Relaxed surfaces of HfMgAs2 (I41/amd)

Miller indices refer to the conventional cell with roughly a = 5.4 Å, c = 11.1 Å. A slab's termination, or an adsorbate's site, needn't be the most stable one. Unless it was free, the lattice is the bulk crystal's, which may come from another functional.

A (100) slab (16 As, 8 Hf and 8 Mg atoms), relaxed in r2SCAN:
32
Lattice="5.4428 0 0 0 11.0548 0 0 0 23.1642" pbc="T T F"
As 2.721 0.083 7.308
As 0 2.681 7.308
As 2.721 5.419 7.377
As 0 8.399 7.377
Mg 0 5.536 7.604
Mg 2.721 8.282 7.604
Hf 0 0.018 7.754
Hf 2.721 2.746 7.754
Hf 2.721 5.585 10.049
Hf 0 8.234 10.049
Mg 2.721 0.001 10.076
Mg 0 2.763 10.076
As 2.721 2.849 10.306
As 0 5.574 10.293
As 2.721 8.245 10.293
As 0 10.97 10.306
As 2.721 0.046 12.871
As 0 2.717 12.871
As 2.721 5.442 12.859
As 0 8.376 12.859
Hf 0 0.057 13.115
Hf 2.721 2.706 13.115
Mg 0 5.528 13.088
Mg 2.721 8.29 13.088
Hf 2.721 5.546 15.41
Hf 0 8.273 15.41
Mg 2.721 0.009 15.561
Mg 0 2.755 15.561
As 2.721 2.872 15.787
As 0 10.947 15.787
As 0 5.61 15.857
As 2.721 8.208 15.857

A (001) slab (12 As, 6 Hf and 6 Mg atoms), relaxed in r2SCAN:
24
Lattice="5.4428 0 0 0 5.4428 0 0 0 28.9298" pbc="T T F"
As 0 0 7.257
As 2.721 2.721 7.571
Mg 2.721 0 7.695
Hf 0 2.721 7.721
Mg 0 0 10.046
As 0 2.721 10.292
Hf 2.721 2.721 10.312
As 2.721 0 10.411
As 2.721 2.721 13.013
As 0 0 13.108
Hf 2.721 0 13.111
Mg 0 2.721 13.134
Hf 0 0 15.819
As 2.721 0 15.822
Mg 2.721 2.721 15.796
As 0 2.721 15.917
As 0 0 18.519
Hf 0 2.721 18.618
As 2.721 2.721 18.638
Mg 2.721 0 18.884
Mg 0 0 21.235
Hf 2.721 2.721 21.208
As 0 2.721 21.359
As 2.721 0 21.673
